Relaxed point defects in BaSe3 (P-421m)

Each is one defect in a periodic cell, named by the atoms that it adds and removes. Nearby atoms may have rearranged, and its site needn't be the most stable one. Unless it was free, the lattice is the bulk crystal's, which may come from another functional.

One Ba vacancy (Ba11Se36, charge -2), relaxed in r2SCAN+rVV10:
47
Lattice="7.2965 7.2965 0 -7.2965 7.2965 0 0 0 12.6993" pbc="T T T"
Ba -0.002 7.293 -0.001
Ba 3.653 10.935 0.004
Se 0.024 3.6 0.747
Se 0.001 10.975 0.743
Se -1.383 9.526 2.047
Se -1.404 2.275 2.08
Se 1.387 5.073 2.056
Se 5.044 5.902 2.148
Se -5.038 8.71 2.147
Se 1.412 12.323 2.081
Se -2.262 5.91 2.196
Se 2.257 8.684 2.191
Se 3.651 7.246 3.51
Se -3.656 7.342 3.509
Ba -7.29 7.299 4.074
Ba -3.649 3.648 4.222
Ba -0.006 7.296 4.226
Ba -3.641 10.947 4.202
Se 0.003 3.644 4.933
Se 0.014 10.947 4.931
Se -1.377 2.234 6.267
Se 1.403 5.052 6.279
Se -1.395 9.552 6.271
Se 1.384 12.372 6.27
Se -2.253 5.904 6.417
Se 5.076 5.923 6.424
Se -5.066 8.684 6.417
Se 2.252 8.694 6.412
Se -3.658 7.3 7.759
Se 3.652 7.288 7.761
Ba -3.646 3.649 8.48
Ba -0.005 7.294 8.47
Ba -3.637 10.951 8.461
Ba -7.293 7.295 8.621
Se -0.033 3.647 9.176
Se 0.055 10.945 9.184
Se -1.396 2.261 10.529
Se 1.395 5.044 10.503
Se -1.384 9.554 10.493
Se -2.227 5.915 10.643
Se 5.036 5.891 10.625
Se -5.021 8.711 10.598
Se 2.229 8.68 10.628
Se 1.405 12.336 10.553
Se -3.702 7.279 11.938
Se 3.677 7.299 11.945
Ba -3.642 10.94 12.681

One Ba vacancy (Ba11Se36, charge -1, atomic moments summing to 0.6 μB), relaxed in r2SCAN+rVV10:
47
Lattice="7.2965 7.2965 0 -7.2965 7.2965 0 0 0 12.6993" pbc="T T T"
Se 0.021 3.611 0.736
Se 0.003 10.993 0.737
Se -1.372 9.55 2.037
Se -1.386 2.279 2.064
Se 1.389 5.064 2.05
Se 5.025 5.915 2.141
Se 1.424 12.312 2.073
Se -2.267 5.916 2.188
Se -5.039 8.701 2.161
Se 2.255 8.687 2.199
Se -3.652 7.337 3.516
Se 3.647 7.253 3.516
Ba 0.005 14.581 4.087
Ba -3.641 3.643 4.244
Ba 3.65 3.65 4.22
Ba -0.009 7.295 4.233
Se 0.007 3.643 4.933
Se 0.014 10.951 4.931
Se -1.366 2.229 6.263
Se 1.401 5.052 6.276
Se -1.391 9.557 6.266
Se 1.391 12.368 6.264
Se -2.257 5.904 6.426
Se 5.069 5.925 6.428
Se -5.069 8.675 6.421
Se 2.253 8.697 6.418
Se -3.658 7.3 7.761
Se 3.653 7.293 7.76
Ba -3.637 3.64 8.484
Ba -0.002 7.301 8.459
Ba -3.639 10.945 8.457
Ba 0.005 14.579 8.606
Se -0.032 3.648 9.178
Se 0.055 10.942 9.182
Se -1.366 2.257 10.546
Se 1.395 5.048 10.499
Se -1.379 9.564 10.503
Se 1.406 12.333 10.547
Se -2.24 5.921 10.641
Se 5.023 5.897 10.634
Se -5.032 8.695 10.6
Se 2.23 8.681 10.628
Se -3.713 7.274 11.934
Se 3.664 7.295 11.942
Ba 0.001 7.293 12.687
Ba -3.659 10.93 12.68
Ba 3.653 10.937 12.695

One Se vacancy (Ba12Se35, charge +2), loosely relaxed in r2SCAN+rVV10:
47
Lattice="7.2965 7.2965 0 -7.2965 7.2965 0 0 0 12.6993" pbc="T T T"
Se 0.014 10.94 0.762
Se 0.809 4.457 1.842
Se -0.846 2.785 1.943
Se -1.37 9.525 2.076
Se 1.408 12.362 2.071
Se -2.249 5.874 2.204
Se 5.043 5.937 2.16
Se 2.259 8.641 2.152
Se -5.02 8.734 2.198
Se -3.649 7.289 3.466
Se 3.657 7.295 3.519
Ba -0.038 0.068 4.258
Ba 3.663 3.705 4.269
Ba 0.056 7.253 4.263
Ba 3.643 10.899 4.265
Se 0.013 10.933 4.923
Se -0.004 3.654 5.04
Se -1.377 9.54 6.246
Se 1.383 12.354 6.248
Se -1.407 2.271 6.356
Se 1.419 5.037 6.354
Se -2.282 5.901 6.382
Se 5.04 5.918 6.41
Se -5.039 8.704 6.39
Se 2.241 8.691 6.405
Se -3.664 7.291 7.717
Se 3.636 7.297 7.736
Ba 0.002 0.02 8.458
Ba -0.021 7.287 8.451
Ba -3.62 10.929 8.461
Ba 3.619 10.959 8.467
Se 0.003 3.655 9.142
Se -0.002 10.955 9.202
Se -1.379 2.302 10.512
Se 1.402 5.016 10.49
Se -1.374 9.552 10.537
Se 1.388 12.349 10.534
Se -2.262 5.898 10.682
Se 5.043 5.929 10.677
Se -5.05 8.714 10.683
Se 2.244 8.682 10.675
Se -3.65 7.307 11.99
Se 3.644 7.3 12.02
Ba -0.002 0.013 12.667
Ba 0.012 7.274 12.654
Ba -3.61 10.947 12.676
Ba 3.635 10.934 12.678

One Se vacancy (Ba12Se35, charge -2), relaxed in r2SCAN+rVV10:
47
Lattice="7.2965 7.2965 0 -7.2965 7.2965 0 0 0 12.6993" pbc="T T T"
Ba -0.052 0.069 0.063
Ba -3.58 3.599 0.057
Ba 3.583 3.698 0.058
Ba 0.061 7.229 0.066
Se 0.008 10.939 0.725
Se -1.397 9.548 2.057
Se 1.4 12.349 2.061
Se -1.281 2.373 2.157
Se 1.292 4.93 2.157
Se -2.225 5.883 2.171
Se 5.016 5.932 2.233
Se -5.057 8.713 2.167
Se 2.284 8.667 2.223
Se -3.653 7.287 3.457
Se 3.649 7.299 3.61
Ba -0.079 0.109 4.243
Ba -3.548 3.573 4.238
Se -0.003 3.643 4.163
Ba 3.539 3.728 4.241
Ba 0.092 7.177 4.248
Se 0.012 10.941 4.958
Se -1.32 2.337 6.232
Se 1.323 4.962 6.265
Se -1.398 9.545 6.275
Se 1.401 12.353 6.291
Se -2.212 5.869 6.438
Se 5.043 5.907 6.448
Se -5.077 8.728 6.432
Se 2.258 8.697 6.442
Se -3.653 7.29 7.694
Se 3.648 7.3 7.774
Ba -0.045 0.068 8.439
Ba -3.59 3.619 8.429
Ba 3.594 3.684 8.43
Ba 0.04 7.242 8.439
Se 0.011 3.65 9.03
Se 0.007 10.941 9.206
Se -1.373 2.29 10.486
Se 1.372 5.023 10.49
Se -1.406 9.541 10.524
Se 1.405 12.358 10.53
Se -2.239 5.898 10.723
Se 5.046 5.902 10.694
Se -5.059 8.711 10.71
Se 2.249 8.703 10.683
Se -3.66 7.296 12.036
Se 3.64 7.295 12.02

One Se vacancy (Ba12Se35, charge +1, atomic moments summing to 0.6 μB), loosely relaxed in r2SCAN+rVV10:
47
Lattice="7.2965 7.2965 0 -7.2965 7.2965 0 0 0 12.6993" pbc="T T T"
Se 0.012 10.942 0.748
Se -0.856 2.784 1.92
Se 0.815 4.46 1.872
Se -1.396 9.542 2.059
Se 1.41 12.357 2.065
Se -2.242 5.872 2.209
Se 5.038 5.94 2.165
Se -5.035 8.726 2.209
Se 2.264 8.66 2.16
Se -3.644 7.292 3.478
Se 3.653 7.3 3.537
Ba -0.034 0.044 4.271
Ba 3.653 3.706 4.27
Ba 0.043 7.264 4.266
Ba 3.653 10.896 4.272
Se 0.01 10.941 4.916
Se 0.002 3.647 5.028
Se -1.392 9.543 6.24
Se 1.391 12.356 6.25
Se -1.407 2.257 6.348
Se 1.411 5.05 6.348
Se -2.259 5.898 6.396
Se 5.055 5.914 6.418
Se -5.036 8.704 6.397
Se 2.243 8.692 6.407
Se -3.653 7.292 7.723
Se 3.642 7.298 7.739
Ba 0.007 0.021 8.467
Ba -3.661 3.659 8.463
Ba -0.016 7.286 8.461
Ba -3.632 10.939 8.459
Se 0.002 3.649 9.153
Se 0.004 10.947 9.206
Se -1.386 2.282 10.515
Se 1.391 5.03 10.502
Se -1.385 9.548 10.537
Se 1.393 12.351 10.538
Se -2.251 5.892 10.68
Se 5.046 5.913 10.665
Se -5.048 8.717 10.671
Se 2.249 8.69 10.655
Se -3.653 7.3 11.985
Se 3.645 7.299 12.002
Ba -0.001 0.007 12.66
Ba 0.009 7.288 12.657
Ba 3.635 10.931 12.661
Ba -3.626 10.954 12.659

One Se vacancy (Ba12Se35, charge -1, atomic moments summing to 0.6 μB), loosely relaxed in r2SCAN+rVV10:
47
Lattice="7.2965 7.2965 0 -7.2965 7.2965 0 0 0 12.6993" pbc="T T T"
Ba -0.048 0.076 0.044
Ba -3.573 3.609 0.038
Ba 3.574 3.686 0.036
Ba 0.053 7.219 0.044
Se 0.01 10.942 0.727
Se -1.129 2.528 2.031
Se 1.133 4.769 2.033
Se -1.399 9.541 2.046
Se 1.407 12.356 2.058
Se -2.215 5.873 2.183
Se 5.027 5.92 2.189
Se -5.066 8.722 2.178
Se 2.274 8.681 2.182
Se -3.654 7.286 3.46
Se 3.649 7.298 3.546
Ba -0.041 0.097 4.196
Ba -3.556 3.615 4.19
Ba 3.56 3.689 4.188
Ba 0.047 7.201 4.194
Se 0.003 3.643 4.89
Se 0.012 10.942 4.912
Se -1.398 9.545 6.23
Se 1.4 12.354 6.246
Se -1.388 2.268 6.319
Se 1.393 5.034 6.325
Se -2.242 5.901 6.427
Se 5.047 5.901 6.404
Se -5.045 8.695 6.419
Se 2.252 8.704 6.397
Se -3.651 7.291 7.741
Se 3.644 7.296 7.729
Ba -3.66 3.673 8.454
Ba -0.011 7.314 8.458
Ba -3.629 10.929 8.45
Ba 0.002 14.584 8.461
Se 0.002 3.646 9.111
Se 0.005 10.945 9.216
Se -1.387 2.274 10.477
Se 1.383 5.033 10.474
Se -1.397 9.547 10.541
Se 1.4 12.354 10.549
Se -2.241 5.9 10.694
Se 5.044 5.899 10.676
Se -5.059 8.708 10.682
Se 2.249 8.702 10.661
Se -3.659 7.296 12.006
Se 3.643 7.298 11.998

One Se vacancy (Ba12Se35, charge +3, atomic moments summing to 0.6 μB), loosely relaxed in r2SCAN+rVV10:
47
Lattice="7.2965 7.2965 0 -7.2965 7.2965 0 0 0 12.6993" pbc="T T T"
Ba 3.51 10.994 0.022
Ba 0.091 14.423 0.018
Se -0.249 3.356 0.209
Se 0.016 10.953 0.793
Se -1.426 2.195 1.851
Se -1.396 9.566 2.089
Se 4.928 5.835 2.164
Se -2.214 5.919 2.17
Se 2.174 8.586 2.157
Se -5.062 8.762 2.164
Se 1.404 12.321 2.156
Se -3.635 7.338 3.466
Se 3.602 7.26 3.501
Ba 7.29 7.296 4.221
Ba 3.671 10.916 4.228
Ba -0.028 7.375 4.319
Ba -3.594 10.935 4.324
Se 0.016 3.651 5.021
Se 0.007 10.947 4.962
Se -1.367 2.249 6.336
Se -1.384 9.587 6.325
Se 1.427 12.347 6.254
Se 1.373 5.032 6.394
Se -2.265 5.912 6.394
Se 5.044 5.948 6.431
Se -5.035 8.692 6.398
Se 2.263 8.705 6.427
Se -3.639 7.307 7.733
Se 3.661 7.332 7.766
Ba -3.673 3.696 8.45
Ba -7.215 7.238 8.446
Ba -0.021 7.339 8.463
Ba -3.613 10.956 8.472
Se 0.07 3.707 9.188
Se 0.012 10.946 9.162
Se 1.43 5.096 10.529
Se -1.386 9.58 10.51
Se 1.405 12.324 10.501
Se -2.272 5.902 10.632
Se -5.031 8.665 10.612
Se 2.28 8.697 10.64
Se 5.045 5.952 10.65
Se -1.253 2.358 10.821
Se -3.656 7.284 11.962
Se 3.62 7.282 11.989
Ba -0.088 7.382 12.633
Ba -3.584 10.871 12.637

One interstitial Ba atom (Ba13Se36, charge +2), loosely relaxed in r2SCAN+rVV10:
49
Lattice="7.2965 7.2965 0 -7.2965 7.2965 0 0 0 12.6993" pbc="T T T"
Ba -0.002 14.172 0.013
Se 0.111 10.836 0.85
Se 1.686 5.051 1.918
Se -1.424 2.07 1.968
Se -2.499 6.142 2.057
Se -5.168 8.807 2.117
Se -0.632 4.375 2.185
Se -1.31 9.459 2.155
Se 1.454 12.286 2.171
Se 5.014 5.908 2.254
Se 2.314 8.644 2.252
Se -3.856 7.435 3.546
Se 3.657 7.284 3.671
Ba 0.12 7.225 4.262
Ba 7.283 7.305 4.281
Ba 3.708 10.842 4.268
Ba -3.637 10.911 4.269
Se 0.039 10.903 4.91
Se 0.031 3.571 5.17
Se -2.237 5.889 6.229
Se -1.352 9.498 6.227
Se 1.422 12.318 6.227
Se -1.386 2.177 6.444
Se 1.467 4.995 6.403
Se 5.075 5.846 6.376
Se -5.039 8.667 6.417
Se 2.289 8.659 6.383
Se -3.593 7.239 7.649
Se 3.687 7.244 7.699
Ba -3.673 3.749 8.374
Ba -0.061 7.296 8.364
Ba -3.546 10.85 8.41
Ba 0.053 14.483 8.426
Se 0 3.64 8.898
Se 0.059 10.903 9.111
Se -1.501 2.214 10.222
Se 1.447 5.113 10.238
Se 2.304 8.667 10.531
Se -1.302 9.49 10.458
Se 1.431 12.278 10.498
Se 5.061 5.856 10.571
Se -4.921 8.551 10.576
Se -2.16 5.835 10.842
Se 3.668 7.269 11.894
Se -3.613 7.245 12.13
Ba 0.52 3.102 12.3
Ba 0.16 7.379 12.666
Ba 3.559 10.844 12.678
Ba -3.208 10.857 12.688

One interstitial Ba atom (Ba13Se36, charge +1, atomic moments summing to 0.6 μB), loosely relaxed in r2SCAN+rVV10:
49
Lattice="7.2965 7.2965 0 -7.2965 7.2965 0 0 0 12.6993" pbc="T T T"
Ba -3.199 10.9 0.013
Ba 3.568 10.854 0.014
Ba -0.048 14.177 0.05
Se 0.113 10.849 0.882
Se 1.805 5.218 1.774
Se -1.557 1.957 1.868
Se -5.202 8.85 1.997
Se -0.425 4.239 2.171
Se -2.319 5.991 2.189
Se -1.33 9.465 2.176
Se 1.476 12.321 2.195
Se 5.051 5.88 2.335
Se 2.296 8.663 2.298
Se -3.911 7.452 3.402
Se 3.651 7.283 3.697
Ba 0.01 0.08 4.249
Ba 3.579 3.589 4.226
Ba 0.106 7.193 4.24
Ba 3.741 10.843 4.256
Se 0.032 10.913 4.896
Se -0.02 3.586 5.165
Se -1.375 9.508 6.202
Se 1.419 12.329 6.211
Se -2.258 5.903 6.275
Se 1.451 4.996 6.396
Se 5.066 5.85 6.351
Se 2.274 8.661 6.382
Se -1.4 2.164 6.469
Se -5.055 8.685 6.499
Se -3.605 7.245 7.704
Se 3.677 7.241 7.688
Ba -3.691 3.746 8.38
Ba -0.068 7.313 8.362
Ba -3.541 10.862 8.408
Ba 0.056 14.471 8.433
Se -0.009 3.636 8.891
Se 0.058 10.91 9.116
Se -1.504 2.201 10.215
Se 1.446 5.116 10.215
Se 2.281 8.68 10.539
Se -1.314 9.504 10.457
Se 1.422 12.284 10.51
Se 5.061 5.862 10.55
Se -4.889 8.528 10.636
Se -2.144 5.81 10.837
Se 3.667 7.279 11.87
Se -3.568 7.207 12.17
Ba 0.511 3.108 12.291
Ba 0.116 7.381 12.695

One interstitial Se atom (Ba12Se37, charge +2), loosely relaxed in r2SCAN+rVV10:
49
Lattice="7.2965 7.2965 0 -7.2965 7.2965 0 0 0 12.6993" pbc="T T T"
Ba 0.018 7.4 0.038
Ba -3.232 11.072 0.157
Se 0.094 10.899 0.822
Se -0.301 4.111 1.122
Se -1.367 2.231 2.038
Se -4.991 8.749 2.088
Se 1.461 12.363 2.086
Se 1.49 5.155 2.218
Se -2.288 5.935 2.161
Se 2.291 8.669 2.193
Se -1.31 9.529 2.173
Se 5.141 5.976 2.31
Se -3.694 7.352 3.54
Se 3.645 7.315 3.601
Ba 3.636 10.91 4.228
Ba -7.165 7.349 4.259
Ba 0.013 7.282 4.288
Ba -3.64 10.917 4.297
Se 0.012 10.926 4.95
Se 0.024 3.649 5.014
Se -1.396 2.24 6.313
Se -2.265 5.863 6.317
Se -1.388 9.549 6.296
Se 1.391 12.334 6.271
Se 1.391 5.012 6.424
Se 5.043 5.909 6.351
Se 2.22 8.662 6.407
Se -5.023 8.708 6.493
Se -3.617 7.234 7.712
Se 3.615 7.236 7.708
Ba -0.135 7.31 8.413
Ba -3.543 10.949 8.445
Ba 3.546 10.961 8.404
Ba -0.025 14.495 8.418
Se -0.242 3.428 8.872
Se 0.007 10.908 9.178
Se -1.575 2.133 10.287
Se -4.876 8.511 10.477
Se -1.386 9.536 10.531
Se 1.388 12.304 10.521
Se 1.242 4.632 10.624
Se 5.024 5.878 10.599
Se 2.181 8.554 10.575
Se -2.188 5.822 10.752
Se 3.613 7.244 11.942
Se 1.154 2.839 12.11
Se -3.562 7.211 12.095
Ba 3.557 10.842 12.644
Ba -0.041 14.415 12.662

One interstitial Se atom (Ba12Se37, charge +4), loosely relaxed in r2SCAN+rVV10:
49
Lattice="7.2965 7.2965 0 -7.2965 7.2965 0 0 0 12.6993" pbc="T T T"
Ba -0.061 0.153 0.001
Se 0.237 11.177 0.069
Se 0.035 3.708 0.671
Se -3.178 8.055 1.613
Se 1.413 12.355 1.782
Se 1.396 5.115 2.022
Se -1.322 2.366 2.102
Se 5.046 5.92 2.091
Se 2.26 8.756 2.081
Se -1.464 9.565 2.203
Se -2.266 5.98 2.286
Se -5.185 8.81 2.59
Se 3.628 7.314 3.396
Ba 3.556 10.873 4.215
Ba 3.653 3.832 4.301
Ba 0.099 7.325 4.262
Ba -0.15 14.418 4.268
Se -3.731 7.34 4.747
Se -0.012 3.688 4.912
Se -0.023 10.906 5.07
Se -1.372 2.252 6.219
Se 1.349 5.032 6.315
Se 2.284 8.639 6.29
Se 5.033 5.887 6.425
Se -2.399 5.975 6.386
Se -4.998 8.579 6.38
Se 1.371 12.282 6.391
Se -1.377 9.575 6.481
Se 3.63 7.286 7.708
Se -3.644 7.189 8.151
Ba 0.203 7.35 8.446
Ba 3.593 10.669 8.384
Ba 3.657 3.737 8.487
Ba 7.178 7.228 8.457
Se 0.046 3.619 9.11
Se -0.079 10.843 9.06
Se -2.226 5.774 10.009
Se -1.338 2.237 10.449
Se 1.383 5.02 10.497
Se -4.983 8.558 10.45
Se -1.421 9.496 10.492
Se 5.053 5.933 10.616
Se 2.297 8.698 10.638
Se 1.269 12.177 10.736
Se -3.439 7.124 11.55
Se 3.691 7.317 11.969
Ba -3.492 3.609 12.64
Ba 3.614 3.827 12.635
Ba 0.127 7.315 12.632

One interstitial Se atom (Ba12Se37, charge -2), loosely relaxed in r2SCAN+rVV10:
49
Lattice="7.2965 7.2965 0 -7.2965 7.2965 0 0 0 12.6993" pbc="T T T"
Se 0.904 2.729 0.03
Ba 0.051 7.24 0.025
Ba 3.727 10.857 0.032
Ba -3.478 11.113 0.013
Ba -0.182 14.406 0.035
Se 0.043 10.893 0.764
Se -0.275 3.938 1.692
Se -5.074 8.699 1.817
Se 1.742 5.43 1.949
Se -1.758 1.907 1.999
Se -2.244 5.879 2.146
Se -1.402 9.511 2.062
Se 1.435 12.331 2.076
Se 5.037 5.889 2.417
Se 2.217 8.734 2.375
Se -3.661 7.265 3.612
Se 3.594 7.328 3.736
Ba 0.075 0.095 4.142
Ba 3.524 3.55 4.12
Ba -3.573 3.663 4.218
Ba -0.011 7.212 4.21
Se 0.002 10.934 4.942
Se 0.009 3.595 4.962
Se -1.383 2.198 6.305
Se 1.418 5.005 6.283
Se 5.055 5.866 6.35
Se -1.404 9.531 6.252
Se 1.401 12.331 6.272
Se -5.014 8.651 6.428
Se 2.233 8.692 6.394
Se -2.186 5.83 6.485
Se 3.66 7.271 7.679
Se -3.606 7.24 7.765
Ba -7.256 7.259 8.43
Ba -0.008 7.298 8.446
Ba -3.626 10.901 8.413
Ba 3.643 10.945 8.446
Se 0.02 3.611 9.072
Se 0.029 10.92 9.155
Se -1.431 2.193 10.344
Se 1.434 5.066 10.348
Se 5.061 5.876 10.459
Se -4.954 8.6 10.54
Se -1.376 9.532 10.488
Se 1.416 12.312 10.515
Se 2.239 8.696 10.6
Se -2.177 5.819 10.667
Se 3.668 7.251 11.83
Se -3.61 7.228 11.99

One interstitial Se atom (Ba12Se37, charge -4), loosely relaxed in r2SCAN+rVV10:
49
Lattice="7.2965 7.2965 0 -7.2965 7.2965 0 0 0 12.6993" pbc="T T T"
Ba -7.09 7.228 0.046
Se 0.069 3.74 0.384
Se 0.231 11.099 0.679
Se -1.381 2.299 1.694
Se 1.418 5.153 1.793
Se -1.936 5.628 1.996
Se -1.612 9.393 1.979
Se 2.178 8.762 2.102
Se 1.872 1.875 2.209
Se 5.081 5.898 2.161
Se -3.433 7.675 2.207
Se 1.54 12.497 2.269
Se 3.6 7.315 3.439
Ba -3.493 3.626 4.092
Ba -0.211 7.228 4.142
Ba -0.045 0.182 4.157
Ba -3.693 10.872 4.193
Se -4.336 6.63 4.357
Se 0.025 3.681 5.023
Se 0.153 10.566 5.478
Se 1.676 12.654 6.099
Se 1.98 8.908 6.174
Se -1.746 9.209 6.152
Se -1.409 2.262 6.338
Se 1.461 5.139 6.294
Se 5.228 5.793 6.308
Se -2.143 5.829 6.725
Se -5.021 8.815 6.77
Se 3.747 7.212 7.547
Se -3.59 7.29 8.012
Ba 7.267 7.271 8.411
Ba 0.037 7.415 8.407
Ba 3.579 10.886 8.355
Ba -3.494 11.08 8.445
Se 0.034 10.962 9.099
Se 0.039 3.659 9.17
Se 1.464 12.41 10.328
Se 1.466 5.094 10.45
Se -1.36 2.25 10.483
Se -2.174 5.827 10.479
Se -1.354 9.596 10.485
Se -5.004 8.71 10.603
Se 2.302 8.698 10.58
Se 5.149 5.906 10.75
Se -3.549 7.258 11.875
Se 3.687 7.325 11.97
Ba -0.051 7.353 12.627
Ba -3.753 3.797 12.663
Ba -3.651 10.926 12.684

One interstitial Se atom (Ba12Se37, charge +1, atomic moments summing to 0.7 μB), loosely relaxed in r2SCAN+rVV10:
49
Lattice="7.2965 7.2965 0 -7.2965 7.2965 0 0 0 12.6993" pbc="T T T"
Ba 0.008 7.348 0.003
Ba -3.295 11.063 0.082
Se 0.088 10.893 0.788
Se -0.27 4.018 1.131
Se -4.984 8.692 2.008
Se -1.437 2.231 2.127
Se -1.327 9.516 2.111
Se 1.444 12.344 2.089
Se 1.469 5.147 2.241
Se -2.277 5.92 2.199
Se 2.275 8.671 2.178
Se 5.102 5.915 2.307
Se -3.681 7.306 3.597
Se 3.627 7.298 3.573
Ba -7.191 7.338 4.243
Ba 3.625 10.926 4.248
Ba -0.017 7.3 4.288
Ba -3.644 10.854 4.264
Se 0.013 3.621 4.972
Se -0.006 10.92 4.977
Se -1.398 2.22 6.276
Se 1.409 5.009 6.316
Se 5.042 5.889 6.331
Se -1.396 9.546 6.33
Se 1.378 12.338 6.291
Se -2.241 5.85 6.37
Se 2.23 8.672 6.384
Se -5.022 8.675 6.48
Se -3.613 7.23 7.742
Se 3.635 7.253 7.677
Ba -0.04 7.28 8.429
Ba 3.585 10.944 8.411
Ba -3.614 10.975 8.442
Ba -0.051 14.54 8.421
Se -0.062 3.569 9.037
Se 0.008 10.918 9.157
Se -1.503 2.222 10.346
Se 1.301 4.933 10.481
Se -4.911 8.541 10.486
Se -1.388 9.533 10.495
Se 1.382 12.318 10.509
Se 5.011 5.908 10.564
Se 2.218 8.64 10.606
Se -2.207 5.833 10.707
Se 3.618 7.264 11.942
Se -3.583 7.222 12.046
Se 1.163 2.606 12.364
Ba 3.586 10.891 12.666
Ba -0.114 14.368 12.694

One interstitial Se atom (Ba12Se37, charge +3, atomic moments summing to 0.6 μB), loosely relaxed in r2SCAN+rVV10:
49
Lattice="7.2965 7.2965 0 -7.2965 7.2965 0 0 0 12.6993" pbc="T T T"
Se 0.03 3.643 0.661
Se 0.058 10.988 0.671
Se -4.076 7.936 1.391
Se -1.409 2.334 2.028
Se 1.377 5.068 2.018
Se 5.049 5.938 2.029
Se -1.285 9.554 1.965
Se 1.421 12.376 2.016
Se 2.244 8.716 2.06
Se -2.585 6.298 2.236
Se -5.344 8.984 3.106
Se 3.643 7.321 3.369
Ba 0.093 7.321 4.213
Ba 3.608 10.897 4.204
Ba 3.866 3.909 4.283
Ba 7.049 7.065 4.319
Se -3.818 7.451 4.639
Se 0.002 3.674 4.898
Se 0.053 10.916 4.958
Se -1.353 2.26 6.229
Se 1.417 5.015 6.253
Se -2.325 5.989 6.293
Se 2.309 8.651 6.278
Se -1.344 9.549 6.281
Se 1.401 12.292 6.333
Se 5.048 5.906 6.521
Se -4.94 8.601 6.49
Se 3.623 7.331 7.75
Se -3.532 7.19 8.066
Ba 0.163 7.378 8.4
Ba 3.6 10.783 8.393
Ba -3.506 10.966 8.492
Ba -0.013 14.503 8.49
Se 0.075 3.595 9.087
Se 0.037 10.9 9.201
Se -2.061 5.723 10.122
Se -1.305 2.217 10.444
Se 1.469 4.984 10.433
Se -4.891 8.576 10.441
Se 1.439 12.303 10.526
Se 5.093 5.92 10.647
Se 2.271 8.682 10.641
Se -1.347 9.521 10.553
Se -3.455 7.022 11.532
Se 3.677 7.301 11.965
Ba -3.575 3.629 12.583
Ba 3.659 3.744 12.63
Ba 0.032 7.194 12.581
Ba 0.003 0.065 12.659

One interstitial Se atom (Ba12Se37, charge -1, atomic moments summing to 0.6 μB), loosely relaxed in r2SCAN+rVV10:
49
Lattice="7.2965 7.2965 0 -7.2965 7.2965 0 0 0 12.6993" pbc="T T T"
Ba 0.037 7.262 0.014
Ba 3.683 10.888 0.011
Ba -3.45 11.086 0.013
Ba -0.154 14.373 0.025
Se 0.051 10.884 0.761
Se -0.324 3.975 1.412
Se -5.096 8.725 1.826
Se 1.614 5.317 2.136
Se -1.394 9.505 2.054
Se 1.429 12.326 2.07
Se -1.673 2.023 2.154
Se -2.302 5.937 2.164
Se 5.045 5.875 2.341
Se 2.236 8.705 2.266
Se 3.616 7.314 3.631
Se -3.659 7.273 3.675
Ba -3.615 3.705 4.242
Ba -7.187 7.341 4.182
Ba -0.055 7.253 4.247
Ba -3.713 10.805 4.17
Se 0.032 3.596 4.936
Se 0.006 10.929 4.966
Se -1.367 2.214 6.271
Se 1.421 5.001 6.27
Se 5.057 5.87 6.324
Se -1.397 9.541 6.291
Se 1.394 12.326 6.305
Se -4.997 8.633 6.432
Se 2.243 8.689 6.362
Se -2.167 5.811 6.499
Se 3.659 7.27 7.65
Se -3.589 7.22 7.773
Ba 0.006 7.297 8.448
Ba -3.635 10.927 8.419
Ba 3.645 10.927 8.443
Ba 0.009 14.561 8.429
Se 0.023 3.619 9.083
Se 0.021 10.92 9.171
Se -1.432 2.207 10.356
Se 1.431 5.074 10.37
Se 5.028 5.909 10.513
Se -4.936 8.577 10.491
Se -1.385 9.536 10.503
Se 1.41 12.317 10.521
Se 2.248 8.692 10.624
Se -2.182 5.825 10.666
Se 3.65 7.268 11.908
Se -3.607 7.23 11.98
Se 0.975 2.657 12.628

One interstitial Se atom (Ba12Se37, charge -3, atomic moments summing to 0.6 μB), loosely relaxed in r2SCAN+rVV10:
49
Lattice="7.2965 7.2965 0 -7.2965 7.2965 0 0 0 12.6993" pbc="T T T"
Ba -7.083 7.235 0.071
Se 0.079 3.719 0.407
Se 0.116 10.996 0.643
Se -1.363 2.28 1.726
Se 1.432 5.14 1.793
Se -1.918 5.613 2.04
Se -1.508 9.453 1.973
Se 5.089 5.905 2.147
Se 2.214 8.726 2.095
Se -3.425 7.63 2.336
Se -5.393 9.164 2.261
Se 1.454 12.385 2.308
Se 3.621 7.299 3.427
Ba -3.441 3.564 4.098
Ba -0.146 7.217 4.121
Ba -0.084 0.183 4.183
Se -4.442 6.511 4.231
Ba -3.635 10.912 4.179
Se 0.038 3.663 5.028
Se 0.15 10.642 5.167
Se 2.095 8.85 6.211
Se -1.603 9.35 6.2
Se 1.454 5.128 6.276
Se 1.539 12.53 6.28
Se -1.386 2.288 6.38
Se 5.117 5.92 6.368
Se -2.157 5.87 6.614
Se -5.018 8.809 6.629
Se 3.652 7.341 7.621
Se -3.585 7.334 7.885
Ba 3.75 3.758 8.439
Ba -7.276 7.305 8.448
Ba 0.044 7.385 8.4
Ba 3.613 10.939 8.386
Se 0.029 10.976 9.098
Se 0.03 3.67 9.189
Se -1.38 9.578 10.424
Se 1.445 12.39 10.406
Se -1.356 2.256 10.513
Se 1.467 5.093 10.468
Se -2.19 5.854 10.508
Se -5 8.713 10.607
Se 2.284 8.724 10.58
Se 5.132 5.934 10.698
Se -3.578 7.258 11.889
Se 3.677 7.343 11.945
Ba -0.047 7.351 12.624
Ba -3.723 3.774 12.687
Ba -3.621 10.923 12.679
